Relaxed structures from a DFT study of interstitial H in amorphous In-Zn oxide (In:Zn = 1:1)

They can include metastable forms and reference structures, such as a clean host or a free molecule. Learned potentials proposed many of the starting structures, and made any amorphous part.

A periodic cell (HIn36O90Zn36, charge +1), relaxed in r2SCAN:
163
Lattice="12.7925 0 0 0 12.7925 0 0 0 12.7925" pbc="T T T"
Zn 9.103 9.699 0.115
O 2.901 3.97 0.317
O 8.473 5.931 0.443
In 12.55 0.922 0.62
O 1.801 1.371 0.638
Zn 4.78 3.366 0.639
O 11.323 6.407 0.692
In 6.603 6.846 0.682
In 0.13 8.081 0.768
O 7.365 8.889 0.823
O 8.622 2.664 0.876
O 11.92 3.097 0.863
In 5.758 12.617 0.88
O 3.785 12.037 1.015
O 10.564 0.678 1.227
O 1.336 6.461 1.19
O 7.726 0.025 1.329
O 1.429 10.198 1.266
Zn 12.505 4.998 1.413
In 3.431 9.867 1.854
O 9.489 10.15 1.939
Zn 9.693 6.153 1.996
Zn 7.377 1.881 2.211
In 10.328 2.687 2.216
Zn 2.296 3.522 2.18
In 2.496 0.22 2.336
O 5.84 3.132 2.357
O 0.454 12.625 2.435
In 9.518 12.157 2.498
O 5.988 6.798 2.643
O 12.226 8.712 2.562
O 0.771 4.483 2.912
In 7.588 9.436 2.87
O 5.422 9.933 2.923
Zn 2.134 6.387 3.009
O 8.941 7.599 3.031
O 3.123 8.109 3.038
In 0.278 10.547 3.018
O 10.133 4.614 3.054
Zn 10.45 8.831 3.06
O 5.757 0.27 3.204
O 2.883 2.001 3.29
O 3.484 4.826 3.331
O 8.825 1.309 3.429
In 5.587 5.006 3.491
O 2.957 11.428 3.729
O 11.248 11.672 3.807
In 4.844 1.999 3.978
O 11.554 2.127 3.968
Zn 12.446 0.443 4.117
In 4.904 8.177 4.14
O 8.32 11.237 4.068
Zn 4.885 11.428 4.135
Zn 0.028 3.584 4.409
Zn 7.225 12.727 4.531
O 7.046 8.587 4.835
Zn 10.045 4.934 4.932
O 0.819 9.752 4.921
Zn 9.841 1.757 4.973
Zn 8.81 7.641 5.004
O 10.251 9.1 5.027
O 5.698 3.607 5.07
O 1.64 6.329 5.14
O 4.875 6.334 5.215
In 3.099 4.802 5.406
In 10.032 11.17 5.441
O 0.928 0.093 5.63
O 4.151 0.924 5.632
O 1.588 3.326 5.673
O 3.734 9.36 5.734
Zn 2.326 1.512 5.75
O 9.113 3.356 5.832
In 2.275 11.16 5.768
O 5.932 11.41 5.78
O 11.761 4.375 5.899
Zn 11.984 9.139 5.891
In 1.922 8.169 6.041
O 7.291 1.014 6.141
O 9.463 6.313 6.117
O 10.332 0.465 6.338
Zn 0.217 5.742 6.44
In 7.125 3.102 6.518
In 7.06 9.816 6.503
O 12.44 7.551 6.921
O 11.613 10.853 6.945
Zn 12.249 0.123 7.039
O 8.624 11.033 7.042
In 5.407 0.176 7.145
In 5.208 6.462 7.226
In 10.626 3.216 7.354
O 3.807 4.702 7.376
O 1.74 9.838 7.498
Zn 0.945 3.143 7.589
In 8.607 0.302 7.67
O 7.013 4.92 7.718
O 3.196 7.408 7.654
O 5.979 8.476 7.702
O 3.705 11.703 7.67
O 2.382 1.789 7.803
In 10.556 6.964 7.794
In 3.876 9.492 7.949
O 5.781 2.285 8.02
O 12.184 2.026 8.075
O 9.467 8.656 8.203
O 0.948 5.025 8.252
Zn 10.164 10.482 8.326
H 6.351 4.625 8.369
Zn 0.22 10.454 8.438
O 8.921 2.441 8.499
O 10.496 4.923 8.529
In 3.892 2.936 8.575
O 0.56 12.387 8.681
O 6.792 12.653 8.843
In 2.591 0.051 9.065
In 2.797 5.895 9.071
O 5.152 6.206 9.328
In 8.56 4.683 9.377
O 9.659 12.299 9.376
Zn 12.397 5.295 9.667
O 11.6 10.222 9.714
In 6.308 7.915 9.808
O 4.407 9.287 9.934
In 12.623 0.979 10.048
O 4.245 1.158 9.981
O 11.361 6.885 9.975
Zn 9.053 8.536 10.045
Zn 9.526 1.496 10.095
In 6.269 1.659 10.1
O 8.216 6.653 10.14
O 3.5 4.151 10.23
O 6.896 3.725 10.455
O 7.446 9.569 10.479
In 7.733 11.657 10.548
O 1.69 1.677 10.591
Zn 11.914 8.575 10.643
Zn 5.268 4.992 10.864
O 2.493 6.729 10.962
O 2.589 11.778 11.002
O 7.941 1.026 11.15
O 11.078 1.744 11.127
Zn 10.936 11.467 11.064
O 0.255 4.421 11.244
Zn 4.21 10.8 11.184
Zn 1.93 3.442 11.338
O 9.681 4.372 11.264
Zn 3.69 8.072 11.451
In 10.004 6.444 11.748
O 10.08 8.547 11.717
Zn 11.402 3.54 11.818
O 5.645 7.528 11.775
O 0.518 9.027 11.804
O 5.966 11.489 11.84
O 12.568 12.277 11.809
In 3.197 0.823 11.973
O 9.289 11.465 12.02
Zn 1.147 10.839 12.152
Zn 6.112 9.532 12.333
In 7.851 4.043 12.405
Zn 2.262 5.711 12.52
O 5.069 1.596 12.639
O 5.878 4.851 12.731
O 4.08 9.466 12.71
Zn 9.004 0.683 12.763

A periodic cell (HIn36O90Zn36, charge +1), relaxed in HSE06:
163
Lattice="12.7925 0 0 0 12.7925 0 0 0 12.7925" pbc="T T T"
Zn 9.079 9.703 0.112
O 2.892 3.969 0.313
O 8.459 5.925 0.44
In 12.543 0.898 0.649
O 1.792 1.301 0.623
Zn 4.778 3.369 0.64
O 11.306 6.377 0.694
In 6.594 6.835 0.671
In 0.045 8.01 0.76
O 7.346 8.873 0.827
O 8.612 2.663 0.871
O 11.902 3.065 0.865
In 5.757 12.616 0.866
O 3.829 11.988 1.086
O 10.553 0.662 1.226
O 1.313 6.46 1.199
O 7.708 0.027 1.337
O 1.481 10.286 1.299
Zn 12.482 4.957 1.438
In 3.455 9.856 1.828
O 9.447 10.171 1.936
Zn 9.661 6.136 2.008
Zn 7.367 1.886 2.216
In 10.314 2.668 2.217
Zn 2.303 3.527 2.194
In 2.499 0.195 2.329
O 5.834 3.151 2.358
O 12.205 8.762 2.512
In 9.508 12.164 2.509
O 0.456 12.634 2.461
O 5.984 6.773 2.628
O 0.769 4.47 2.924
In 7.584 9.432 2.864
O 5.428 9.92 2.93
O 10.135 4.596 3.05
Zn 2.147 6.401 3
O 8.953 7.616 3.022
O 3.151 8.114 3.016
In 0.293 10.552 3.01
Zn 10.441 8.879 3.059
O 5.774 0.299 3.226
O 2.913 1.985 3.245
O 8.836 1.321 3.419
O 3.485 4.835 3.356
In 5.583 5.005 3.499
O 2.961 11.475 3.791
O 11.241 11.66 3.802
In 4.843 2.014 3.977
O 11.551 2.12 3.966
Zn 12.436 0.431 4.133
In 4.911 8.172 4.129
O 8.326 11.244 4.075
Zn 4.89 11.441 4.106
Zn 0.026 3.57 4.423
Zn 7.227 12.73 4.54
O 7.052 8.596 4.827
Zn 10.059 4.914 4.941
O 0.825 9.739 4.907
Zn 9.846 1.75 4.977
O 5.752 3.607 5.046
Zn 8.824 7.654 4.992
O 10.263 9.112 5.023
O 1.644 6.348 5.155
O 4.882 6.348 5.216
In 3.081 4.818 5.412
In 10.035 11.167 5.441
O 0.925 0.093 5.652
O 4.174 1.013 5.67
O 1.601 3.327 5.678
O 3.735 9.348 5.737
Zn 2.328 1.504 5.783
O 9.131 3.344 5.849
In 2.254 11.153 5.768
O 5.918 11.422 5.776
O 11.773 4.367 5.925
Zn 11.992 9.136 5.893
In 1.939 8.178 6.043
O 9.486 6.324 6.094
O 7.303 1.016 6.152
O 10.328 0.44 6.331
In 7.141 3.101 6.509
Zn 0.215 5.755 6.452
In 7.038 9.832 6.476
O 12.422 7.55 6.936
O 11.616 10.851 6.947
O 8.617 11.013 7.025
Zn 12.246 0.134 7.056
In 5.41 0.184 7.132
In 5.199 6.486 7.216
In 10.619 3.227 7.382
O 3.814 4.713 7.359
O 1.744 9.844 7.485
Zn 0.936 3.152 7.588
In 8.61 0.281 7.657
O 7.035 4.909 7.71
O 3.197 7.415 7.661
O 5.981 8.492 7.69
O 3.709 11.717 7.674
O 2.383 1.808 7.828
In 10.546 6.955 7.789
In 3.875 9.504 7.937
O 5.79 2.303 8.007
O 12.177 2.034 8.079
O 9.494 8.643 8.231
H 6.356 4.627 8.341
O 0.959 5.036 8.268
Zn 10.17 10.47 8.322
Zn 0.223 10.479 8.434
O 8.926 2.409 8.49
O 10.454 4.937 8.525
In 3.908 2.946 8.552
O 0.581 12.405 8.697
O 6.789 12.65 8.823
In 2.613 0.069 9.068
In 2.813 5.896 9.062
O 5.17 6.215 9.302
In 8.546 4.698 9.384
O 9.63 12.272 9.364
Zn 12.442 5.336 9.701
O 11.611 10.227 9.721
In 6.301 7.926 9.794
O 4.405 9.292 9.913
O 4.27 1.183 9.976
In 6.298 1.664 10.038
O 11.358 6.878 10.004
In 12.649 0.98 10.064
Zn 9.521 1.464 10.083
O 8.199 6.651 10.148
Zn 9.041 8.517 10.06
O 3.515 4.156 10.199
O 6.914 3.716 10.449
O 7.437 9.568 10.466
In 7.718 11.653 10.537
O 1.706 1.68 10.589
Zn 11.896 8.585 10.656
Zn 5.286 4.99 10.842
O 2.5 6.711 10.951
O 2.603 11.798 11.006
O 7.925 1.012 11.134
O 11.085 1.744 11.085
Zn 10.929 11.47 11.065
Zn 4.207 10.795 11.182
Zn 1.948 3.448 11.319
O 0.265 4.422 11.268
O 9.676 4.379 11.269
Zn 3.704 8.06 11.42
O 10.067 8.528 11.737
Zn 11.401 3.523 11.814
In 9.99 6.436 11.752
O 5.652 7.511 11.758
O 5.968 11.48 11.838
O 12.557 12.286 11.819
O 0.472 9.03 11.867
In 3.195 0.833 11.961
O 9.269 11.46 12.003
Zn 1.135 10.846 12.191
Zn 6.111 9.519 12.323
In 7.856 4.04 12.403
Zn 2.221 5.711 12.521
O 5.021 1.575 12.685
O 5.889 4.839 12.711
O 4.083 9.448 12.69
Zn 8.976 0.669 12.767

A periodic cell (HIn36O90Zn36, charge -1), relaxed in r2SCAN:
163
Lattice="12.7925 0 0 0 12.7925 0 0 0 12.7925" pbc="T T T"
Zn 8.924 0.679 0.053
Zn 9.094 9.701 0.132
O 2.913 4.024 0.352
O 8.48 5.933 0.46
In 12.6 0.936 0.617
O 1.822 1.504 0.641
Zn 4.789 3.394 0.592
O 3.615 12.109 0.556
O 11.319 6.433 0.678
In 6.613 6.85 0.716
O 11.941 3.129 0.849
In 0.135 8.126 0.774
In 5.656 12.701 0.771
O 8.607 2.677 0.923
O 7.363 8.907 0.858
O 10.598 0.665 1.155
O 1.334 6.504 1.197
O 1.422 10.093 1.228
O 7.612 0.073 1.441
Zn 12.52 5.032 1.383
In 3.381 9.713 1.918
Zn 9.716 6.182 2
O 9.463 10.202 1.957
In 2.663 0.2 2.25
In 10.39 2.705 2.211
Zn 2.285 3.475 2.196
Zn 7.431 1.9 2.339
O 5.8 3.148 2.315
O 0.564 12.61 2.374
In 9.578 12.204 2.513
O 12.228 8.76 2.573
O 6.004 6.768 2.683
O 4.89 0.131 2.759
O 0.783 4.535 2.904
In 7.577 9.49 2.89
O 10.176 4.639 3.046
O 8.955 7.642 3.015
O 5.391 9.877 2.962
In 0.389 10.557 3.044
Zn 2.087 6.311 3.05
O 3.134 7.999 3.113
Zn 10.456 8.889 3.06
O 9.099 1.378 3.357
O 2.779 1.98 3.384
O 3.471 4.809 3.363
In 5.562 4.968 3.505
O 2.821 11.241 3.603
O 11.312 11.692 3.808
H 6.729 1.32 3.916
In 4.842 1.923 3.918
Zn 12.558 0.453 4.05
O 11.689 2.145 3.97
O 8.338 11.337 4.08
Zn 4.819 11.438 4.084
In 4.925 8.133 4.219
Zn 0.096 3.622 4.43
Zn 7.224 12.744 4.684
O 7.077 8.624 4.849
Zn 10.071 4.905 4.933
Zn 9.967 1.775 4.991
Zn 8.823 7.665 4.987
O 10.242 9.149 5.022
O 0.824 9.704 4.961
O 5.581 3.571 5.104
O 1.658 6.298 5.194
O 4.932 6.307 5.3
In 10.059 11.214 5.449
In 3.173 4.808 5.457
O 0.977 0.058 5.611
O 4.15 0.77 5.558
Zn 2.361 1.524 5.637
O 1.632 3.35 5.699
O 3.742 9.357 5.749
O 5.957 11.447 5.703
O 9.134 3.329 5.825
In 2.313 11.124 5.763
O 11.785 4.37 5.926
Zn 11.97 9.121 5.896
O 9.575 6.359 6.046
In 1.919 8.146 6.095
O 7.328 1.034 6.299
O 10.363 0.458 6.36
Zn 0.238 5.73 6.486
In 7.049 9.837 6.532
In 7.084 3.145 6.57
O 12.453 7.551 6.949
Zn 12.275 0.13 6.998
O 11.611 10.834 6.953
O 8.622 11.06 7.053
In 5.414 0.193 7.171
In 5.457 6.22 7.309
In 10.608 3.25 7.391
O 3.823 4.686 7.439
O 1.751 9.856 7.534
Zn 0.966 3.122 7.579
O 7.145 4.965 7.581
O 3.763 11.644 7.635
O 2.401 1.744 7.746
O 3.178 7.405 7.677
O 5.993 8.462 7.711
In 8.642 0.331 7.754
In 10.554 6.95 7.796
In 3.892 9.425 7.982
O 12.187 2.05 8.064
O 5.732 2.236 8.059
O 9.477 8.654 8.197
O 0.96 5.005 8.288
Zn 10.158 10.487 8.331
O 8.937 2.438 8.533
Zn 0.208 10.45 8.45
In 3.86 2.907 8.611
O 10.428 4.949 8.552
O 0.525 12.398 8.643
O 6.788 12.646 8.904
In 2.578 12.765 8.964
In 2.838 5.902 9.081
In 8.39 4.722 9.288
O 5.125 6.259 9.396
O 9.677 12.305 9.43
Zn 12.413 5.321 9.684
O 11.58 10.248 9.731
In 6.294 7.962 9.832
O 4.177 1.071 9.934
In 12.617 0.996 10.015
O 11.351 6.893 9.978
Zn 9.052 8.533 10.038
O 4.414 9.32 9.989
In 6.185 1.633 10.204
Zn 9.485 1.581 10.179
O 8.184 6.676 10.156
O 3.499 4.135 10.263
O 6.878 3.683 10.493
O 7.476 9.587 10.471
O 1.649 1.756 10.566
Zn 11.872 8.591 10.645
In 7.738 11.663 10.567
Zn 5.299 4.953 10.827
O 2.491 11.724 10.852
O 2.507 6.741 10.975
O 11.098 1.775 11.111
Zn 10.916 11.526 11.08
O 7.924 1.027 11.202
O 9.643 4.367 11.242
O 0.236 4.474 11.288
Zn 4.12 10.834 11.307
Zn 1.906 3.484 11.399
Zn 3.722 8.07 11.458
In 9.979 6.428 11.728
O 10.057 8.54 11.729
Zn 11.379 3.567 11.809
O 5.679 7.592 11.819
O 0.497 9.022 11.775
O 5.965 11.471 11.842
O 12.582 12.298 11.798
In 3.113 0.836 11.879
Zn 1.147 10.828 12.11
O 9.27 11.475 12.063
O 5.096 1.686 12.434
In 7.852 4.036 12.415
Zn 6.101 9.55 12.372
Zn 2.296 5.76 12.554
O 5.889 4.894 12.714
O 4.069 9.436 12.779

A periodic cell (HIn36O90Zn36, charge -1), relaxed in HSE06:
163
Lattice="12.7925 0 0 0 12.7925 0 0 0 12.7925" pbc="T T T"
Zn 8.899 0.665 0.058
Zn 9.068 9.698 0.119
O 2.914 4.027 0.358
O 8.472 5.933 0.462
In 12.593 0.917 0.627
O 1.811 1.451 0.607
Zn 4.792 3.392 0.585
O 3.618 12.081 0.594
O 11.309 6.434 0.695
In 6.604 6.829 0.699
In 0.115 8.125 0.793
In 5.646 12.695 0.779
O 8.609 2.679 0.917
O 11.935 3.108 0.864
O 7.344 8.885 0.853
O 10.592 0.65 1.152
O 1.31 6.519 1.206
O 1.418 10.1 1.24
O 7.595 0.078 1.443
Zn 12.478 5.027 1.444
In 3.372 9.728 1.902
O 9.423 10.222 1.946
Zn 9.696 6.177 2.012
In 10.383 2.695 2.21
Zn 2.297 3.509 2.213
In 2.663 0.21 2.253
Zn 7.427 1.909 2.33
O 5.788 3.16 2.318
O 0.57 12.61 2.384
In 9.571 12.21 2.521
O 12.204 8.8 2.558
O 5.997 6.744 2.662
O 4.897 0.137 2.768
O 0.783 4.544 2.93
In 7.569 9.484 2.874
O 5.389 9.868 2.94
O 10.197 4.631 3.045
Zn 2.1 6.328 3.033
O 8.953 7.662 3.002
In 0.386 10.564 3.041
O 3.143 8.019 3.098
Zn 10.436 8.933 3.055
O 9.105 1.38 3.352
O 2.799 1.989 3.359
O 3.472 4.83 3.388
In 5.557 4.964 3.505
O 2.821 11.256 3.613
O 11.305 11.69 3.802
H 6.73 1.343 3.925
In 4.848 1.93 3.917
O 11.69 2.147 3.974
Zn 12.553 0.45 4.052
O 8.343 11.339 4.082
Zn 4.816 11.427 4.062
In 4.927 8.129 4.189
Zn 0.091 3.624 4.456
Zn 7.23 12.749 4.682
O 7.068 8.639 4.832
Zn 10.083 4.889 4.947
O 0.826 9.697 4.948
Zn 9.975 1.771 4.995
Zn 8.83 7.686 4.968
O 10.249 9.164 5.017
O 5.628 3.576 5.082
O 1.657 6.319 5.215
O 4.931 6.327 5.29
In 10.06 11.211 5.447
In 3.158 4.836 5.461
O 0.985 0.058 5.617
O 4.17 0.836 5.583
Zn 2.366 1.531 5.67
O 1.643 3.363 5.713
O 3.741 9.368 5.736
O 5.944 11.459 5.691
O 9.149 3.317 5.841
In 2.293 11.115 5.75
Zn 11.973 9.111 5.898
O 11.796 4.37 5.976
O 9.588 6.378 6.011
In 1.942 8.159 6.084
O 10.361 0.429 6.347
O 7.333 1.025 6.307
Zn 0.247 5.745 6.516
In 7.025 9.854 6.503
In 7.097 3.133 6.553
O 11.614 10.829 6.949
Zn 12.274 0.136 7.003
O 12.433 7.548 6.971
O 8.615 11.034 7.041
In 5.421 0.196 7.162
In 5.473 6.234 7.282
In 10.59 3.268 7.435
O 3.844 4.692 7.418
O 1.758 9.858 7.512
Zn 0.956 3.138 7.589
O 7.116 4.955 7.555
O 3.765 11.658 7.638
In 8.648 0.308 7.748
O 3.191 7.418 7.663
O 5.994 8.484 7.7
O 2.404 1.768 7.77
In 10.547 6.92 7.786
In 3.891 9.436 7.962
O 12.179 2.061 8.066
O 5.746 2.235 8.053
O 9.52 8.624 8.233
O 0.999 5.024 8.329
Zn 10.166 10.464 8.323
Zn 0.214 10.468 8.437
O 8.948 2.37 8.517
O 10.262 4.975 8.51
In 3.886 2.912 8.589
O 0.548 12.413 8.643
O 6.787 12.633 8.895
In 2.598 12.786 8.97
In 2.907 5.906 9.059
In 8.326 4.767 9.277
O 5.145 6.258 9.369
O 9.661 12.275 9.425
O 11.597 10.247 9.727
Zn 12.677 5.485 9.845
In 6.253 7.982 9.832
O 4.202 1.076 9.936
In 12.64 0.995 10.015
O 11.388 6.85 10.017
Zn 9.008 8.499 10.045
O 4.389 9.297 9.968
In 6.209 1.625 10.164
Zn 9.497 1.564 10.178
O 3.54 4.126 10.238
O 8.128 6.675 10.183
O 6.908 3.671 10.484
O 7.45 9.585 10.457
O 1.675 1.725 10.559
In 7.718 11.652 10.565
Zn 11.836 8.597 10.652
Zn 5.322 4.948 10.818
O 2.47 6.718 10.933
O 2.502 11.722 10.852
O 11.132 1.82 11.063
Zn 10.899 11.525 11.06
O 7.92 1.013 11.187
O 9.68 4.384 11.271
Zn 4.121 10.804 11.287
Zn 1.998 3.409 11.424
O 0.364 4.519 11.421
Zn 3.69 8.038 11.456
In 9.986 6.42 11.745
O 10.035 8.518 11.726
Zn 11.428 3.586 11.818
O 5.648 7.571 11.817
O 0.458 9.016 11.804
O 12.563 12.305 11.792
In 3.131 0.787 11.887
O 5.954 11.453 11.856
O 9.25 11.464 12.046
Zn 1.123 10.823 12.112
In 7.885 4.04 12.405
Zn 6.064 9.529 12.392
O 5.067 1.658 12.459
Zn 2.098 5.707 12.491
O 5.922 4.87 12.696
O 4.037 9.417 12.767

A periodic cell (HIn36O90Zn36, charge -1), relaxed in r2SCAN:
163
Lattice="12.7925 0 0 0 12.7925 0 0 0 12.7925" pbc="T T T"
Zn 5.775 9.517 0.02
Zn 9.073 9.663 0.036
O 2.969 4.006 0.347
O 8.458 5.887 0.513
In 12.556 0.936 0.627
Zn 4.821 3.299 0.647
In 6.554 6.757 0.634
O 1.781 1.457 0.651
O 11.271 6.437 0.74
O 7.406 8.759 0.717
In 0.099 8.099 0.785
O 8.599 2.618 0.883
O 11.879 3.097 0.873
O 3.619 12.11 0.923
In 5.715 12.406 1.018
O 10.568 0.638 1.2
O 1.283 6.469 1.216
O 1.278 10.21 1.273
O 7.723 12.774 1.323
Zn 12.383 4.994 1.524
In 3.298 9.985 1.835
O 9.445 10.123 1.887
Zn 9.617 6.194 2.079
O 5.533 10.424 2.087
Zn 7.334 1.799 2.203
In 10.301 2.65 2.217
Zn 2.337 3.559 2.181
In 2.499 0.28 2.373
O 5.853 3.123 2.38
In 9.492 12.144 2.484
O 0.479 12.646 2.465
O 5.938 6.769 2.616
O 12.178 8.68 2.588
In 7.535 9.423 2.728
O 0.776 4.469 2.93
O 3.095 8.148 2.908
O 10.248 4.626 3.006
Zn 2.074 6.358 3.015
Zn 10.393 8.829 3.033
In 0.172 10.552 3.037
O 5.817 0.289 3.244
O 8.854 7.624 3.192
O 2.924 2.045 3.303
O 8.868 1.336 3.402
O 3.499 4.881 3.353
In 5.618 4.968 3.496
O 3.13 11.412 3.681
O 11.233 11.707 3.783
In 4.871 1.972 4.034
O 11.57 2.138 3.974
Zn 5.111 11.173 4.025
Zn 12.451 0.457 4.136
O 8.355 11.244 4.074
In 4.694 8.007 4.154
Zn 0.116 3.518 4.439
O 6.308 9.238 4.383
Zn 7.237 12.699 4.604
Zn 10.235 4.839 4.909
O 0.835 9.792 4.904
Zn 9.835 1.752 4.993
O 10.377 9.185 4.977
O 5.708 3.593 5.093
O 1.688 6.339 5.118
Zn 9.06 7.721 5.187
O 4.944 6.279 5.285
In 3.18 4.836 5.449
In 10.046 11.199 5.455
O 0.963 0.089 5.62
O 4.144 0.948 5.689
O 1.679 3.348 5.699
O 3.659 9.336 5.689
In 2.341 11.146 5.711
Zn 2.335 1.515 5.83
O 9.172 3.381 5.817
O 5.967 11.432 5.802
O 10.168 6.413 5.913
Zn 12.029 9.152 5.938
O 11.907 4.233 6.018
In 1.873 8.157 6.149
O 7.33 1.054 6.151
H 7.841 7.998 6.169
O 10.352 0.442 6.326
Zn 0.248 5.731 6.406
In 7.054 9.7 6.359
In 7.155 3.163 6.593
Zn 12.267 0.122 7.047
O 12.648 7.588 6.962
O 11.641 10.868 6.958
O 8.626 10.963 7.037
In 5.429 0.166 7.154
In 5.474 6.31 7.311
In 10.579 3.221 7.442
O 3.882 4.69 7.414
O 7.149 5.032 7.538
O 1.77 9.885 7.508
Zn 0.909 3.18 7.588
O 3.223 7.392 7.633
In 8.609 0.24 7.675
O 5.907 8.484 7.707
O 3.741 11.692 7.681
O 2.359 1.81 7.859
In 10.777 6.854 7.864
In 3.915 9.455 7.904
O 5.783 2.24 8.023
O 12.176 2.028 8.099
O 9.749 8.567 8.22
O 1.003 5.045 8.301
Zn 10.184 10.463 8.333
O 8.884 2.313 8.453
O 10.235 4.936 8.509
Zn 0.255 10.475 8.455
In 3.919 2.921 8.588
O 0.581 12.408 8.678
O 6.796 12.62 8.864
In 2.924 5.899 9.044
In 2.618 0.041 9.073
In 8.312 4.838 9.291
O 5.152 6.257 9.426
O 9.705 12.279 9.38
O 11.649 10.243 9.731
Zn 0.066 5.509 9.94
In 6.169 8.048 9.934
O 4.295 9.251 9.938
In 12.644 0.99 10.049
O 4.268 1.138 10.025
O 11.494 6.805 10.027
Zn 9.03 8.462 9.954
Zn 9.534 1.492 10.088
In 6.3 1.632 10.07
O 3.534 4.124 10.249
O 7.515 9.601 10.176
O 8.113 6.694 10.29
O 6.911 3.68 10.464
O 1.716 1.645 10.624
Zn 11.883 8.584 10.634
In 7.679 11.611 10.584
Zn 5.296 4.923 10.841
O 2.314 6.676 10.9
Zn 10.911 11.507 11.024
O 2.568 11.756 10.971
O 7.953 0.987 11.142
O 11.101 1.81 11.09
Zn 4.199 10.774 11.142
O 9.694 4.39 11.268
Zn 2.055 3.339 11.441
Zn 3.478 8.05 11.445
O 0.409 4.442 11.469
O 10.077 8.509 11.659
Zn 11.423 3.591 11.818
In 9.97 6.423 11.776
O 0.519 8.991 11.796
O 12.553 12.294 11.805
O 5.458 7.607 11.893
O 5.934 11.344 11.896
In 3.221 0.755 12.032
O 9.274 11.433 12.006
Zn 1.123 10.823 12.116
In 7.9 4.003 12.386
Zn 2.052 5.645 12.491
O 5.09 1.502 12.743
O 5.911 4.793 12.703
O 3.763 9.49 12.663
Zn 8.977 0.659 12.766

A periodic cell (HIn36O90Zn36, charge -1), relaxed in HSE06:
163
Lattice="12.7925 0 0 0 12.7925 0 0 0 12.7925" pbc="T T T"
O 5.051 1.474 0.029
Zn 9.048 9.661 0.046
O 2.963 3.994 0.343
O 8.455 5.892 0.496
In 12.532 0.921 0.632
O 1.757 1.405 0.627
In 6.55 6.74 0.633
Zn 4.825 3.303 0.651
O 11.277 6.415 0.734
In 0.068 8.059 0.778
O 7.37 8.755 0.75
O 8.584 2.625 0.871
O 11.86 3.066 0.874
O 3.626 12.081 0.952
In 5.705 12.388 1.034
O 10.544 0.625 1.192
O 1.303 6.495 1.231
O 1.318 10.227 1.287
O 7.699 12.775 1.338
Zn 12.324 4.962 1.582
In 3.322 9.98 1.836
O 9.389 10.14 1.894
Zn 9.6 6.181 2.078
Zn 7.316 1.816 2.198
In 10.283 2.633 2.209
Zn 2.331 3.574 2.186
O 5.521 10.45 2.23
In 2.471 0.276 2.348
O 5.843 3.154 2.389
O 12.13 8.735 2.52
In 9.478 12.15 2.489
O 0.459 12.643 2.458
O 5.918 6.739 2.59
In 7.51 9.436 2.745
O 0.766 4.463 2.937
O 3.142 8.168 2.928
O 10.273 4.614 2.993
Zn 2.109 6.389 3.013
Zn 10.364 8.864 3.041
In 0.171 10.552 3.01
O 8.868 7.611 3.186
O 5.822 0.345 3.254
O 2.929 2.032 3.263
O 8.868 1.353 3.392
O 3.486 4.88 3.377
In 5.595 4.98 3.508
O 3.071 11.446 3.696
O 11.225 11.692 3.77
In 4.849 2.007 4.025
O 11.569 2.13 3.963
Zn 5.035 11.327 4.029
Zn 12.436 0.44 4.133
O 8.364 11.265 4.08
In 4.721 8.044 4.18
Zn 0.12 3.501 4.448
O 6.46 9.037 4.449
Zn 7.244 12.711 4.596
Zn 10.245 4.83 4.913
O 0.814 9.761 4.87
Zn 9.843 1.753 4.987
O 10.364 9.193 4.98
O 5.732 3.596 5.079
O 1.679 6.354 5.13
Zn 9.043 7.708 5.174
O 4.916 6.291 5.286
In 3.15 4.856 5.457
In 10.049 11.198 5.451
O 0.959 0.082 5.623
O 4.164 0.949 5.675
O 1.694 3.331 5.697
O 3.641 9.343 5.689
In 2.276 11.114 5.678
O 9.182 3.373 5.828
O 5.96 11.401 5.764
Zn 2.35 1.493 5.854
O 10.179 6.413 5.91
Zn 12.019 9.147 5.927
O 11.914 4.225 6.03
O 7.333 1.044 6.156
In 1.868 8.155 6.168
O 10.357 0.431 6.312
H 7.979 8.047 6.35
Zn 0.236 5.741 6.413
In 7.072 9.692 6.366
In 7.16 3.155 6.568
O 12.638 7.594 6.969
O 11.648 10.873 6.953
O 8.63 10.969 7.027
In 5.442 0.144 7.126
Zn 12.271 0.136 7.057
In 5.476 6.304 7.29
O 3.877 4.701 7.402
In 10.579 3.229 7.456
O 7.135 5.018 7.517
O 1.77 9.915 7.478
Zn 0.916 3.184 7.584
In 8.623 0.233 7.662
O 3.195 7.417 7.655
O 5.887 8.485 7.691
O 3.79 11.698 7.742
O 2.385 1.82 7.869
In 10.758 6.863 7.86
In 3.91 9.472 7.896
O 5.784 2.24 7.991
O 12.178 2.037 8.098
O 1.015 5.051 8.306
O 9.784 8.574 8.279
Zn 10.201 10.468 8.328
O 8.905 2.281 8.44
Zn 0.261 10.511 8.45
O 10.201 4.948 8.49
In 3.94 2.933 8.572
O 0.617 12.433 8.685
O 6.807 12.617 8.841
In 2.932 5.905 9.039
In 2.658 0.063 9.092
In 8.291 4.866 9.265
O 5.16 6.257 9.393
O 9.693 12.265 9.373
O 11.667 10.258 9.738
Zn 0.089 5.532 9.947
In 6.155 8.047 9.895
O 4.291 9.248 9.93
O 4.306 1.175 10.043
In 6.339 1.641 9.997
O 11.492 6.801 10.031
Zn 9.003 8.458 9.98
In 12.681 0.995 10.057
Zn 9.547 1.463 10.08
O 3.553 4.133 10.22
O 7.484 9.598 10.192
O 8.098 6.69 10.272
O 6.94 3.68 10.438
O 1.747 1.639 10.62
Zn 11.859 8.592 10.632
In 7.665 11.61 10.57
Zn 5.314 4.925 10.819
O 2.332 6.66 10.903
Zn 10.898 11.512 11.022
O 2.581 11.771 10.987
O 7.943 0.978 11.12
O 11.125 1.812 11.052
Zn 4.187 10.76 11.152
O 9.712 4.401 11.279
Zn 2.081 3.344 11.413
Zn 3.508 8.031 11.441
O 0.426 4.439 11.463
O 10.058 8.493 11.68
Zn 11.438 3.579 11.817
In 9.981 6.416 11.775
O 0.476 8.996 11.828
O 12.54 12.301 11.808
O 5.491 7.578 11.861
O 5.934 11.336 11.91
In 3.231 0.749 12.047
O 9.248 11.421 11.989
Zn 1.102 10.826 12.142
In 7.917 4.012 12.366
Zn 2.012 5.631 12.502
O 5.931 4.777 12.676
O 3.814 9.461 12.682
Zn 5.809 9.486 12.728
Zn 8.933 0.647 12.769
